Relaxed structures from a DFT study of these cases:
- a 2-atom W cluster on monolayer 1T-HfS2
- a single W adatom on monolayer 1T-HfS2
- a 3-atom W cluster on monolayer 1T-HfS2
- a 4-atom W cluster on monolayer 1T-HfS2
- a 5-atom W cluster on monolayer 1T-HfS2
- a 6-atom W cluster on monolayer 1T-HfS2

They can include metastable forms and reference structures, such as a clean host or a free molecule. Learned potentials proposed many of the starting structures, and made any amorphous part.

A slab (Hf16S32W), relaxed in r2SCAN+rVV10:
49
Lattice="14.534 0 0 7.267 12.5868 0 0 0 21.4" pbc="T T F"
S 16.351 11.538 1.897
S 3.629 2.1 2.023
S 7.265 2.07 2.004
S 10.903 2.07 2.005
S 14.539 2.1 2.023
S 5.439 5.238 2.001
S 9.084 5.249 1.958
S 12.728 5.238 2.001
S 16.351 5.239 2.023
S 7.271 8.389 1.958
S 10.896 8.389 1.958
S 14.559 8.403 2.004
S 18.142 8.403 2.004
S 9.084 11.55 2.001
S 12.74 11.554 2.004
S 19.961 11.554 2.005
Hf 9.084 3.169 3.338
Hf 5.47 9.429 3.337
Hf 12.697 9.429 3.337
Hf 5.462 3.132 3.44
Hf 12.705 3.132 3.44
Hf 7.253 6.285 3.426
Hf 10.914 6.285 3.426
Hf 14.541 6.311 3.44
Hf 18.161 6.311 3.44
Hf 9.084 9.456 3.426
Hf 10.919 12.584 3.44
Hf 21.782 12.584 3.44
Hf 1.817 3.147 3.484
Hf 16.351 9.529 3.479
Hf 14.611 12.542 3.479
Hf 18.09 12.542 3.48
S 9.084 7.342 4.842
S 1.817 1.031 4.885
S 5.478 1.033 4.889
S 12.69 1.033 4.889
S 3.649 4.205 4.885
S 7.286 4.203 4.852
S 10.882 4.203 4.852
S 14.519 4.205 4.885
S 5.466 7.355 4.852
S 12.701 7.355 4.852
S 16.351 7.374 4.889
S 7.264 10.469 4.852
S 10.904 10.469 4.852
S 9.083 1.191 4.995
S 14.411 10.418 4.994
S 18.29 10.418 4.995
W 16.351 11.538 5.549

A slab (Hf16S32W), relaxed in PBEsol:
49
Lattice="14.3895 0 0 7.1948 12.4617 0 0 0 21.1873" pbc="T T F"
S 8.993 5.2 1.917
S 7.201 8.304 1.917
S 10.786 8.304 1.917
S 16.188 11.423 1.852
S 7.187 2.049 1.956
S 10.799 2.05 1.955
S 3.589 2.082 1.986
S 14.398 2.082 1.986
S 5.386 5.186 1.962
S 12.601 5.186 1.962
S 16.188 5.182 1.986
S 14.417 8.315 1.956
S 17.959 8.315 1.955
S 8.993 11.435 1.962
S 12.611 11.443 1.956
S 19.765 11.443 1.955
Hf 8.993 3.135 3.303
Hf 5.413 9.336 3.303
Hf 12.574 9.336 3.304
Hf 5.409 3.1 3.408
Hf 12.578 3.1 3.407
Hf 7.181 6.223 3.396
Hf 10.806 6.223 3.396
Hf 14.396 6.249 3.408
Hf 17.98 6.249 3.408
Hf 8.993 9.362 3.396
Hf 16.188 9.432 3.434
Hf 14.463 12.419 3.433
Hf 17.913 12.419 3.433
Hf 10.811 12.458 3.408
Hf 21.565 12.458 3.407
Hf 1.799 3.115 3.464
S 7.217 4.158 4.829
S 10.769 4.157 4.829
S 5.411 7.287 4.829
S 8.993 7.269 4.822
S 12.576 7.287 4.829
S 7.186 10.363 4.829
S 10.8 10.363 4.829
S 1.798 1.014 4.865
S 5.428 1.02 4.863
S 12.559 1.02 4.863
S 3.618 4.166 4.865
S 14.369 4.166 4.865
S 16.188 7.306 4.863
S 8.993 1.175 4.958
S 14.272 10.317 4.959
S 18.105 10.317 4.957
W 16.188 11.424 5.534

A slab (Hf16S32W), relaxed in rev-vdW-DF2:
49
Lattice="14.5171 0 0 7.2586 12.5722 0 0 0 21.3752" pbc="T T F"
S 9.073 5.247 1.941
S 7.266 8.377 1.941
S 10.88 8.377 1.941
S 16.332 11.524 1.876
S 3.622 2.099 2.01
S 7.253 2.068 1.984
S 10.893 2.068 1.984
S 14.524 2.099 2.01
S 5.434 5.232 1.987
S 12.713 5.232 1.987
S 16.332 5.23 2.01
S 14.544 8.391 1.984
S 18.12 8.391 1.984
S 9.073 11.537 1.987
S 12.724 11.543 1.984
S 19.939 11.543 1.984
Hf 9.073 3.167 3.326
Hf 5.465 9.417 3.326
Hf 12.682 9.417 3.326
Hf 5.456 3.127 3.438
Hf 12.69 3.127 3.438
Hf 7.244 6.278 3.427
Hf 10.902 6.278 3.427
Hf 14.524 6.305 3.438
Hf 18.139 6.305 3.438
Hf 9.073 9.446 3.427
Hf 10.907 12.569 3.438
Hf 21.756 12.569 3.437
Hf 1.815 3.143 3.489
Hf 16.332 9.519 3.468
Hf 14.595 12.527 3.468
Hf 18.068 12.527 3.468
S 1.815 1.026 4.897
S 5.476 1.029 4.897
S 12.67 1.029 4.896
S 3.648 4.202 4.898
S 7.281 4.195 4.862
S 10.866 4.195 4.862
S 14.498 4.202 4.898
S 9.073 7.334 4.854
S 5.459 7.351 4.862
S 12.688 7.351 4.862
S 16.332 7.371 4.897
S 7.251 10.455 4.862
S 10.895 10.456 4.862
S 9.073 1.192 5.003
S 14.392 10.405 5.004
S 18.271 10.405 5.003
W 16.332 11.524 5.565

A slab (Hf16S32W2), relaxed in r2SCAN+rVV10:
50
Lattice="14.534 0 0 7.267 12.5868 0 0 0 21.4" pbc="T T F"
S 14.458 8.348 1.887
S 20.073 11.591 1.918
S 3.681 2.123 2.021
S 10.886 2.111 2.006
S 14.55 2.151 1.973
S 12.671 5.25 1.979
S 16.375 5.25 1.991
S 18.139 8.339 1.967
S 7.26 8.379 2.021
S 10.88 8.35 1.982
S 9.138 11.522 1.977
S 16.29 11.536 1.963
S 12.733 11.555 1.994
S 7.289 2.103 2.071
S 9.063 5.234 2.079
S 5.467 5.261 2.071
Hf 0.092 0.051 3.29
Hf 16.27 9.389 3.287
Hf 19.909 9.519 3.326
Hf 18.19 12.5 3.297
Hf 1.856 3.177 3.449
Hf 12.703 3.188 3.385
Hf 14.526 6.292 3.403
Hf 9.111 9.405 3.391
Hf 12.713 9.431 3.409
Hf 3.678 0.018 3.454
Hf 9.102 3.123 3.506
Hf 5.478 3.164 3.501
Hf 7.253 6.326 3.508
Hf 10.887 6.285 3.473
Hf 18.154 6.313 3.47
Hf 14.54 12.563 3.47
S 1.845 1.066 4.841
S 14.533 4.206 4.846
S 16.297 7.322 4.843
S 14.493 10.452 4.844
S 5.468 1.038 4.919
S 9.162 0.99 4.926
S 12.869 1.1 4.897
S 3.633 4.214 4.917
S 7.283 4.203 4.945
S 10.938 4.183 4.915
S 12.723 7.344 4.863
S 5.436 7.431 4.934
S 9.092 7.378 4.919
S 10.909 10.482 4.851
S 7.385 10.599 4.903
S 17.74 10.23 5.1
W 19.872 10.142 5.978
W 18.724 12.131 5.954

A slab (Hf16S32W2), relaxed in r2SCAN+rVV10:
50
Lattice="14.534 0 0 7.267 12.5868 0 0 0 21.4" pbc="T T F"
S 3.633 2.108 1.992
S 7.267 2.103 1.993
S 10.901 2.108 1.992
S 14.534 2.098 2.041
S 5.451 5.245 2.002
S 9.083 5.245 2.002
S 12.709 5.238 1.992
S 16.359 5.238 1.992
S 7.267 8.391 2.002
S 10.896 8.389 1.993
S 14.534 8.38 1.988
S 18.172 8.389 1.992
S 9.074 11.533 1.992
S 12.708 11.543 1.988
S 16.36 11.543 1.988
S 19.994 11.533 1.992
Hf 3.631 0.002 3.411
Hf 7.267 0.003 3.427
Hf 10.903 0.001 3.411
Hf 5.451 3.143 3.433
Hf 9.083 3.143 3.433
Hf 1.834 3.157 3.442
Hf 12.7 3.157 3.442
Hf 7.267 6.293 3.438
Hf 10.903 6.296 3.433
Hf 14.534 6.29 3.411
Hf 18.165 6.296 3.433
Hf 9.087 9.441 3.433
Hf 12.715 9.439 3.427
Hf 16.353 9.439 3.427
Hf 19.981 9.441 3.433
Hf 7.267 12.567 3.442
S 1.894 1.004 4.94
S 5.457 1.046 4.865
S 9.077 1.046 4.865
S 12.64 1.004 4.94
S 3.635 4.196 4.89
S 7.267 4.193 4.873
S 10.9 4.196 4.89
S 14.534 4.285 4.94
S 5.448 7.344 4.873
S 9.086 7.344 4.874
S 12.716 7.349 4.865
S 16.352 7.35 4.865
S 7.267 10.488 4.89
S 10.906 10.485 4.865
S 14.534 10.489 4.86
S 18.162 10.485 4.865
W 14.534 2.098 5.837
W 14.535 2.097 8.06

A slab (Hf16S32W2, net moment 2 μB), relaxed in r2SCAN+rVV10:
50
Lattice="14.534 0 0 7.267 12.5868 0 0 0 21.4" pbc="T T F"
S 3.637 2.107 1.983
S 7.265 2.124 1.99
S 14.542 2.104 1.976
S 5.449 5.244 2.007
S 9.065 5.229 2.008
S 12.726 5.248 1.976
S 16.352 5.245 2
S 7.258 8.387 1.994
S 10.897 8.385 1.975
S 14.545 8.389 1.983
S 18.167 8.39 2.006
S 9.077 11.538 1.975
S 12.728 11.544 1.975
S 16.372 11.523 1.989
S 19.962 11.529 2.007
S 10.884 2.09 2.112
Hf 3.649 0.002 3.412
Hf 7.295 0.017 3.397
Hf 1.827 3.141 3.432
Hf 5.441 3.134 3.436
Hf 12.768 3.176 3.407
Hf 3.635 6.294 3.435
Hf 7.267 6.301 3.437
Hf 10.898 6.304 3.394
Hf 14.534 6.305 3.432
Hf 5.457 9.436 3.437
Hf 9.084 9.44 3.422
Hf 16.335 9.439 3.436
Hf 12.727 9.452 3.412
Hf 7.277 12.579 3.394
Hf 9.023 3.169 3.497
Hf 18.157 12.523 3.494
S 10.904 10.491 4.848
S 1.825 1.041 4.853
S 5.434 1.039 4.864
S 8.981 0.988 4.916
S 12.82 1.016 4.937
S 3.628 4.192 4.876
S 7.237 4.211 4.916
S 14.542 4.2 4.881
S 10.925 4.301 4.938
S 5.448 7.341 4.881
S 16.345 7.34 4.876
S 9.088 7.356 4.866
S 12.715 7.354 4.853
S 7.281 10.486 4.865
S 14.518 10.48 4.863
S 18.166 10.457 4.915
W 10.886 2.089 5.698
W 10.544 1.896 7.924

A slab (Hf16S32W2, net moment 2 μB), relaxed in r2SCAN+rVV10:
50
Lattice="14.534 0 0 7.267 12.5868 0 0 0 21.4" pbc="T T F"
S 14.507 2.063 1.948
S 12.653 5.232 1.932
S 16.359 5.247 1.907
S 10.858 8.341 1.932
S 14.507 8.375 1.871
S 18.25 8.39 1.894
S 9.04 11.532 1.948
S 12.723 11.543 1.907
S 16.391 11.61 1.893
S 3.651 2.108 1.955
S 7.277 2.123 2.023
S 5.477 5.241 2.023
S 10.825 2.018 2.113
S 9.026 5.211 2.072
S 7.16 8.366 2.114
S 19.885 11.48 2.138
Hf 16.398 9.467 3.244
Hf 14.484 6.281 3.276
Hf 18.163 6.314 3.326
Hf 12.682 9.403 3.276
Hf 14.55 12.573 3.325
Hf 12.697 3.119 3.382
Hf 16.336 3.145 3.361
Hf 10.874 6.278 3.446
Hf 9.049 9.436 3.382
Hf 10.892 12.575 3.361
Hf 21.792 12.581 3.441
Hf 5.428 3.134 3.472
Hf 9.081 3.132 3.517
Hf 7.252 6.298 3.517
Hf 19.89 9.462 3.634
Hf 18.14 12.495 3.633
S 5.438 0.997 4.822
S 1.838 1.061 4.816
S 3.583 4.211 4.823
S 14.531 4.224 4.772
S 12.728 7.348 4.789
S 16.276 7.265 4.83
S 10.924 10.472 4.772
S 14.43 10.464 4.83
S 12.79 1.147 4.892
S 7.225 4.171 4.937
S 10.918 4.199 4.892
S 9.095 7.356 4.892
S 7.389 10.503 4.893
S 8.98 1.003 5.007
S 5.359 7.275 5.007
W 17.835 8.922 5.574
W 16.646 10.984 5.573
S 19.024 10.983 5.744

A slab (Hf16S32W2), relaxed in PBEsol:
50
Lattice="14.3895 0 0 7.1948 12.4617 0 0 0 21.1873" pbc="T T F"
S 14.283 8.247 1.815
S 14.401 2.146 1.926
S 12.532 5.198 1.948
S 17.968 8.253 1.904
S 9.06 11.396 1.928
S 16.131 11.431 1.902
S 19.874 11.474 1.855
S 3.652 2.107 1.982
S 7.221 2.091 2.046
S 10.764 2.112 1.965
S 5.422 5.208 2.046
S 16.211 5.201 1.952
S 7.204 8.272 1.974
S 10.766 8.255 1.951
S 12.609 11.438 1.954
S 8.969 5.18 2.067
Hf 0.106 0.06 3.229
Hf 16.072 9.276 3.195
Hf 18.016 12.403 3.237
Hf 19.742 9.409 3.254
Hf 3.646 0.021 3.422
Hf 1.842 3.148 3.419
Hf 12.582 3.16 3.368
Hf 14.372 6.224 3.374
Hf 17.973 6.251 3.433
Hf 9.027 9.314 3.372
Hf 12.577 9.333 3.377
Hf 14.398 12.438 3.434
Hf 5.423 3.132 3.486
Hf 9.01 3.092 3.502
Hf 10.775 6.221 3.466
Hf 7.181 6.26 3.503
S 1.819 1.051 4.809
S 14.393 4.164 4.834
S 12.604 7.275 4.849
S 16.134 7.272 4.803
S 14.367 10.335 4.803
S 10.803 10.382 4.837
S 5.419 1.018 4.902
S 9.089 0.956 4.911
S 12.742 1.059 4.857
S 10.835 4.136 4.914
S 3.591 4.182 4.901
S 7.204 4.159 4.948
S 9.001 7.314 4.917
S 5.371 7.388 4.916
S 7.286 10.507 4.861
S 17.558 10.13 4.994
W 19.662 10.007 5.915
W 18.498 12.021 5.901

A slab (Hf16S32W2), relaxed in rev-vdW-DF2:
50
Lattice="14.5171 0 0 7.2586 12.5722 0 0 0 21.3752" pbc="T T F"
S 14.435 8.335 1.867
S 20.041 11.57 1.909
S 3.675 2.12 1.997
S 7.282 2.102 2.049
S 10.87 2.11 1.993
S 14.529 2.155 1.952
S 12.654 5.246 1.965
S 16.352 5.247 1.974
S 5.463 5.255 2.049
S 10.869 8.338 1.968
S 18.119 8.34 1.954
S 7.254 8.364 2.004
S 9.132 11.502 1.955
S 12.72 11.537 1.976
S 16.281 11.519 1.952
S 9.052 5.228 2.065
Hf 0.1 0.057 3.269
Hf 16.234 9.369 3.279
Hf 19.901 9.496 3.325
Hf 18.169 12.5 3.303
Hf 3.677 0.021 3.448
Hf 1.858 3.174 3.444
Hf 12.689 3.19 3.384
Hf 14.507 6.283 3.406
Hf 9.107 9.392 3.389
Hf 12.696 9.42 3.411
Hf 9.088 3.12 3.505
Hf 5.471 3.16 3.49
Hf 7.244 6.314 3.506
Hf 10.872 6.276 3.475
Hf 18.133 6.304 3.461
Hf 14.523 12.55 3.461
S 1.842 1.064 4.845
S 5.463 1.038 4.925
S 9.142 0.99 4.934
S 12.867 1.094 4.905
S 3.63 4.21 4.923
S 10.925 4.177 4.929
S 14.519 4.198 4.859
S 12.709 7.336 4.876
S 16.281 7.314 4.854
S 5.427 7.415 4.94
S 9.081 7.371 4.932
S 14.478 10.441 4.855
S 10.895 10.474 4.863
S 7.379 10.6 4.91
S 7.268 4.195 4.955
S 17.715 10.218 5.104
W 19.863 10.128 5.995
W 18.703 12.133 5.977

A slab (Hf16S32W2), relaxed in PBEsol:
50
Lattice="14.3895 0 0 7.1948 12.4617 0 0 0 21.1873" pbc="T T F"
S 7.195 2.088 1.944
S 10.783 8.302 1.944
S 14.389 8.295 1.927
S 17.996 8.302 1.944
S 12.58 11.43 1.927
S 16.199 11.43 1.927
S 3.589 2.099 1.953
S 10.8 2.099 1.953
S 5.397 5.193 1.959
S 8.992 5.193 1.96
S 12.576 5.174 1.953
S 16.203 5.175 1.953
S 7.195 8.307 1.96
S 8.97 11.419 1.953
S 19.809 11.419 1.953
S 14.389 2.077 2.054
Hf 3.598 -0.001 3.365
Hf 7.195 0.004 3.377
Hf 10.791 -0.001 3.365
Hf 1.828 3.132 3.443
Hf 5.399 3.11 3.399
Hf 8.991 3.11 3.4
Hf 12.562 3.132 3.443
Hf 7.195 6.231 3.405
Hf 10.795 6.236 3.399
Hf 14.389 6.232 3.365
Hf 17.983 6.236 3.399
Hf 8.999 9.347 3.399
Hf 12.588 9.344 3.377
Hf 16.191 9.344 3.377
Hf 19.78 9.347 3.399
Hf 7.195 12.428 3.443
S 5.406 1.028 4.833
S 8.983 1.028 4.833
S 7.195 4.15 4.849
S 5.393 7.271 4.849
S 8.996 7.271 4.849
S 12.595 7.284 4.832
S 16.184 7.284 4.832
S 10.807 10.381 4.833
S 14.39 10.385 4.816
S 17.972 10.381 4.833
S 1.888 0.987 4.912
S 12.501 0.987 4.912
S 3.614 4.163 4.875
S 10.776 4.163 4.876
S 14.389 4.258 4.912
S 7.195 10.366 4.876
W 14.389 2.077 5.824
W 14.384 2.078 7.997

A slab (Hf16S32W2), relaxed in rev-vdW-DF2:
50
Lattice="14.5171 0 0 7.2586 12.5722 0 0 0 21.3752" pbc="T T F"
S 3.624 2.119 1.976
S 7.259 2.105 1.973
S 10.893 2.118 1.976
S 5.446 5.24 1.99
S 9.071 5.24 1.99
S 12.685 5.223 1.976
S 16.349 5.223 1.976
S 7.259 8.379 1.99
S 10.879 8.376 1.973
S 14.517 8.373 1.955
S 18.155 8.376 1.973
S 9.051 11.517 1.976
S 12.695 11.529 1.955
S 16.339 11.529 1.955
S 19.983 11.517 1.976
S 14.517 2.095 2.077
Hf 3.631 -0.001 3.385
Hf 7.258 0.005 3.414
Hf 10.886 -0.001 3.385
Hf 5.447 3.138 3.432
Hf 9.071 3.138 3.432
Hf 7.258 6.286 3.441
Hf 10.891 6.291 3.432
Hf 14.517 6.288 3.385
Hf 18.143 6.291 3.432
Hf 9.079 9.429 3.432
Hf 12.698 9.427 3.414
Hf 16.336 9.427 3.414
Hf 19.955 9.429 3.432
Hf 1.843 3.159 3.471
Hf 12.674 3.159 3.471
Hf 7.259 12.539 3.471
S 1.903 0.996 4.938
S 5.45 1.036 4.868
S 9.067 1.036 4.868
S 12.614 0.996 4.938
S 3.643 4.199 4.91
S 7.258 4.186 4.887
S 10.874 4.199 4.911
S 14.517 4.293 4.938
S 5.44 7.336 4.887
S 9.077 7.336 4.887
S 12.709 7.345 4.867
S 16.325 7.345 4.867
S 7.259 10.461 4.91
S 10.901 10.477 4.867
S 14.517 10.477 4.855
S 18.133 10.477 4.868
W 14.517 2.096 5.876
W 14.518 2.098 8.056

A slab (Hf16S32W3, net moment 2 μB), relaxed in r2SCAN+rVV10:
51
Lattice="14.534 0 0 7.267 12.5868 0 0 0 21.4" pbc="T T F"
S 3.66 2.106 2.006
S 7.259 2.09 2.006
S 10.903 2.102 1.957
S 14.552 2.096 1.97
S 5.453 5.242 2.028
S 16.401 5.231 1.964
S 9.057 5.257 1.995
S 12.707 5.256 1.962
S 7.243 8.35 1.958
S 18.148 8.381 2.001
S 9.129 11.541 1.997
S 12.713 11.507 1.994
S 16.359 11.543 1.96
S 19.995 11.538 1.958
S 10.931 8.428 2.072
S 14.492 8.448 2.083
Hf 14.58 6.262 3.309
Hf 8.99 9.383 3.315
Hf 0.004 0.001 3.408
Hf 3.671 0.044 3.394
Hf 10.887 0.002 3.386
Hf 1.819 3.138 3.44
Hf 9.083 3.117 3.405
Hf 12.72 3.136 3.407
Hf 10.873 6.28 3.392
Hf 16.338 9.475 3.433
Hf 19.939 9.458 3.404
Hf 14.518 12.547 3.425
Hf 5.464 3.134 3.466
Hf 3.643 6.302 3.475
Hf 7.243 6.25 3.482
Hf 12.707 9.488 3.607
S 12.722 1.049 4.835
S 10.898 4.172 4.835
S 14.533 4.189 4.831
S 7.244 10.481 4.827
S 1.816 1.049 4.863
S 9.101 1.051 4.862
S 3.619 4.196 4.887
S 7.301 4.189 4.9
S 12.737 7.104 4.911
S 16.316 7.319 4.893
S 5.446 7.363 4.889
S 9.1 7.377 4.882
S 18.211 10.518 4.864
S 5.459 1.128 4.974
S 10.615 10.572 5.038
S 14.821 10.604 5.033
W 12.706 11.438 5.756
W 13.485 8.926 6.234
W 11.537 9.672 7.046

A slab (Hf16S32W3), relaxed in r2SCAN+rVV10:
51
Lattice="14.534 0 0 7.267 12.5868 0 0 0 21.4" pbc="T T F"
S 17.922 8.249 1.683
S 3.697 2.124 1.941
S 5.499 5.245 1.93
S 16.261 5.198 1.932
S 14.449 8.337 1.932
S 12.771 11.58 1.942
S 16.376 11.579 1.931
S 7.361 2.152 2.02
S 7.375 8.429 2.022
S 9.168 11.587 1.992
S 20.071 11.613 2.022
S 14.516 2.027 2.147
S 10.966 2.131 2.141
S 9.145 5.285 2.141
S 10.83 8.411 2.147
S 12.639 5.199 2.16
Hf 19.721 9.289 2.891
Hf 18.098 6.204 3.303
Hf 16.238 9.424 3.303
Hf 7.267 0.016 3.388
Hf 1.855 3.126 3.371
Hf 5.464 3.139 3.388
Hf 7.214 6.306 3.415
Hf 12.718 9.483 3.371
Hf 18.151 12.535 3.415
Hf 3.692 0.035 3.46
Hf 14.507 6.277 3.482
Hf 12.768 3.133 3.623
Hf 9.109 3.162 3.568
Hf 10.916 6.343 3.621
Hf 9.113 9.651 3.615
Hf 7.464 12.507 3.615
S 6.806 10.223 4.561
S 5.32 7.404 4.665
S 18.156 10.345 4.665
S 3.654 4.235 4.826
S 16.372 7.355 4.782
S 14.578 10.487 4.826
S 9.107 0.992 4.9
S 5.518 1.088 4.879
S 7.229 4.245 4.9
S 14.599 4.214 4.944
S 12.766 7.389 4.943
S 1.993 1.244 4.993
S 10.905 4.198 5.04
S 11.157 10.544 4.993
S 12.737 0.924 5.077
S 8.985 7.421 5.077
W 9.27 11.647 5.905
W 8.04 9.559 6.385
W 6.852 11.62 6.388

A slab (Hf16S32W3, net moment 2 μB), relaxed in r2SCAN+rVV10:
51
Lattice="14.534 0 0 7.267 12.5868 0 0 0 21.4" pbc="T T F"
S 10.926 8.349 1.936
S 3.624 2.116 1.993
S 7.263 2.115 1.98
S 10.909 2.083 2.013
S 14.529 2.099 2.03
S 9.097 5.242 1.998
S 12.721 5.226 2.023
S 16.313 5.231 1.989
S 5.457 5.264 2.002
S 7.23 8.418 2.034
S 14.549 8.365 1.973
S 12.715 11.548 1.953
S 20.016 11.523 1.984
S 9.055 11.57 1.978
S 16.351 11.553 1.961
S 18.214 8.432 2.066
Hf 18.112 6.262 3.348
Hf 9.154 9.407 3.286
Hf 7.27 0.009 3.398
Hf 5.45 3.142 3.443
Hf 9.085 3.127 3.437
Hf 7.303 6.299 3.404
Hf 16.331 9.445 3.377
Hf 12.739 9.458 3.382
Hf 18.184 12.547 3.419
Hf 10.886 12.585 3.394
Hf 14.503 0.025 3.474
Hf 1.806 3.123 3.461
Hf 12.708 3.118 3.466
Hf 10.912 6.261 3.46
Hf 14.506 6.276 3.474
Hf 19.99 9.523 3.554
S 5.444 1.041 4.847
S 10.922 10.475 4.814
S 14.495 10.496 4.836
S 1.835 1.046 4.899
S 9.071 1.037 4.866
S 3.627 4.209 4.862
S 7.268 4.192 4.861
S 10.873 4.197 4.897
S 14.538 4.197 4.905
S 5.447 7.201 4.928
S 16.365 7.345 4.876
S 9.085 7.376 4.863
S 12.711 7.364 4.871
S 12.681 1.114 4.985
S 7.569 10.503 4.993
S 17.915 10.55 4.988
W 20.046 11.393 5.713
W 19.326 8.979 6.389
W 6.719 9.802 7.19

A slab (Hf16S32W3, net moment 2 μB), relaxed in r2SCAN+rVV10:
51
Lattice="14.534 0 0 7.267 12.5868 0 0 0 21.4" pbc="T T F"
S 9.128 11.563 1.843
S 3.647 2.134 1.951
S 7.297 2.115 2.043
S 14.476 2.157 1.976
S 5.468 5.241 1.992
S 16.319 5.258 1.976
S 7.266 8.338 1.964
S 10.922 8.312 1.978
S 14.53 8.356 1.976
S 18.203 8.411 2.002
S 12.755 11.531 1.952
S 16.356 11.555 1.992
S 19.938 11.563 1.966
S 10.892 2.109 2.098
S 9.089 5.231 2.098
S 12.656 5.21 2.093
Hf 0.02 0.022 3.25
Hf 3.653 0.011 3.345
Hf 9.11 9.444 3.256
Hf 1.822 3.153 3.407
Hf 5.441 3.156 3.436
Hf 18.146 6.301 3.364
Hf 12.724 9.442 3.408
Hf 16.345 9.417 3.363
Hf 14.538 12.574 3.437
Hf 9.07 3.14 3.53
Hf 12.698 3.143 3.539
Hf 7.245 6.287 3.477
Hf 10.885 6.282 3.539
Hf 14.523 6.288 3.471
Hf 5.535 9.486 3.464
Hf 18.151 12.571 3.476
S 1.821 1.047 4.78
S 5.42 1.032 4.842
S 3.609 4.193 4.847
S 10.902 10.495 4.782
S 14.519 10.468 4.847
S 7.622 10.695 4.807
S 9.066 1.009 4.937
S 7.224 4.201 4.937
S 14.56 4.184 4.905
S 5.33 7.243 4.946
S 16.341 7.337 4.851
S 12.721 7.371 4.906
S 18.021 10.434 4.946
S 12.757 0.975 4.996
S 10.886 4.187 4.992
S 9.041 7.411 4.998
W 7.01 8.662 5.751
W 20.091 11.175 5.754
W 6.243 9.896 7.596

A slab (Hf16S32W3), relaxed in r2SCAN+rVV10:
51
Lattice="14.534 0 0 7.267 12.5868 0 0 0 21.4" pbc="T T F"
S 7.266 8.39 1.843
S 14.534 2.146 1.886
S 12.758 5.221 1.886
S 16.309 5.22 1.885
S 3.689 2.066 2.049
S 10.846 2.066 2.048
S 5.437 5.145 1.954
S 9.098 5.146 1.955
S 10.992 8.428 1.955
S 18.076 8.431 1.954
S 14.534 8.456 2.048
S 9.162 11.598 1.954
S 19.904 11.597 1.955
S 7.266 2.084 2.18
S 12.729 11.546 2.18
S 16.338 11.544 2.18
Hf 7.268 6.302 3.217
Hf 5.46 9.436 3.221
Hf 9.075 9.436 3.214
Hf 14.533 0.049 3.279
Hf 10.943 6.268 3.282
Hf 18.126 6.271 3.277
Hf 12.733 3.156 3.376
Hf 16.335 3.156 3.375
Hf 14.534 6.275 3.375
Hf 3.605 0.028 3.544
Hf 10.929 0.028 3.543
Hf 5.411 3.157 3.545
Hf 9.123 3.156 3.543
Hf 12.728 9.402 3.543
Hf 16.341 9.402 3.544
Hf 7.267 0 3.621
S 14.534 4.196 4.825
S 1.769 1.103 4.85
S 12.764 1.103 4.851
S 3.563 4.21 4.85
S 10.971 4.208 4.852
S 5.15 7.171 4.9
S 9.386 7.168 4.908
S 12.741 7.275 4.851
S 16.328 7.275 4.85
S 7.266 10.835 4.903
S 5.409 1.071 5.015
S 9.125 1.073 5.015
S 7.268 4.379 4.963
S 10.74 10.397 4.962
S 14.533 10.442 5.015
S 18.326 10.399 4.964
W 7.267 6.954 5.931
W 6.021 9.111 5.935
W 8.516 9.113 5.93

A slab (Hf16S32W3, net moment 1 μB), relaxed in r2SCAN+rVV10:
51
Lattice="14.534 0 0 7.267 12.5868 0 0 0 21.4" pbc="T T F"
S 3.645 2.132 1.949
S 12.752 11.53 1.95
S 9.125 11.561 1.853
S 7.294 2.114 2.034
S 14.473 2.153 1.973
S 5.47 5.243 1.992
S 16.317 5.257 1.973
S 7.266 8.345 1.975
S 10.917 8.311 1.974
S 14.527 8.356 1.973
S 18.205 8.413 2.003
S 16.359 11.555 1.992
S 19.943 11.559 1.975
S 10.891 2.104 2.092
S 9.085 5.233 2.091
S 12.658 5.211 2.09
Hf 0.021 0.027 3.256
Hf 3.654 0.011 3.347
Hf 9.116 9.444 3.26
Hf 1.82 3.151 3.406
Hf 5.44 3.154 3.432
Hf 18.142 6.298 3.363
Hf 12.721 9.441 3.407
Hf 16.341 9.415 3.363
Hf 14.536 12.574 3.433
Hf 9.069 3.139 3.523
Hf 12.694 3.147 3.536
Hf 7.248 6.281 3.478
Hf 10.887 6.275 3.537
Hf 14.523 6.287 3.469
Hf 5.533 9.487 3.469
Hf 18.148 12.577 3.477
S 1.826 1.05 4.784
S 5.426 1.035 4.842
S 3.611 4.194 4.846
S 10.906 10.498 4.786
S 14.521 10.47 4.847
S 7.626 10.697 4.824
S 9.068 1.013 4.934
S 7.228 4.199 4.934
S 14.558 4.184 4.903
S 5.33 7.241 4.946
S 16.339 7.336 4.852
S 12.719 7.369 4.904
S 18.019 10.436 4.946
S 12.764 0.977 4.997
S 10.884 4.186 4.991
S 9.046 7.417 4.998
W 7.006 8.659 5.757
W 20.085 11.176 5.759
W 6.234 9.892 7.598

A slab (Hf16S32W3, net moment 1 μB), relaxed in r2SCAN+rVV10:
51
Lattice="14.534 0 0 7.267 12.5868 0 0 0 21.4" pbc="T T F"
S 3.674 2.121 1.854
S 7.302 2.089 1.949
S 5.461 5.279 1.948
S 10.91 2.115 1.994
S 14.494 2.121 1.978
S 9.111 5.26 2.032
S 16.289 5.299 1.975
S 7.286 8.389 1.989
S 18.133 8.403 1.971
S 9.084 11.494 1.974
S 12.734 11.458 1.976
S 16.345 11.503 1.973
S 20.022 11.561 2.003
S 12.709 5.251 2.093
S 10.903 8.379 2.09
S 14.476 8.357 2.09
Hf 3.667 0.002 3.262
Hf 1.837 3.175 3.259
Hf 5.469 3.157 3.346
Hf 7.271 0 3.408
Hf 9.083 3.133 3.43
Hf 3.636 6.298 3.406
Hf 7.255 6.299 3.43
Hf 19.958 9.445 3.361
Hf 18.158 12.562 3.365
Hf 0.082 0.046 3.468
Hf 12.696 3.137 3.481
Hf 10.884 6.284 3.521
Hf 14.509 6.295 3.539
Hf 9.064 9.426 3.474
Hf 12.705 9.419 3.538
Hf 16.341 9.434 3.469
S 9.07 1.031 4.846
S 5.457 1.058 4.787
S 2.179 1.258 4.829
S 3.645 4.197 4.785
S 7.243 4.182 4.841
S 5.428 7.341 4.844
S 12.568 0.995 4.947
S 10.883 4.161 4.934
S 9.045 7.347 4.931
S 16.375 7.331 4.904
S 7.147 10.385 4.944
S 14.535 10.515 4.904
S 18.157 10.481 4.852
S 14.579 4.124 5
S 12.699 7.333 4.992
S 10.861 10.563 4.998
W 14.635 1.734 5.76
W 8.82 11.805 5.758
W 0.775 0.446 7.6
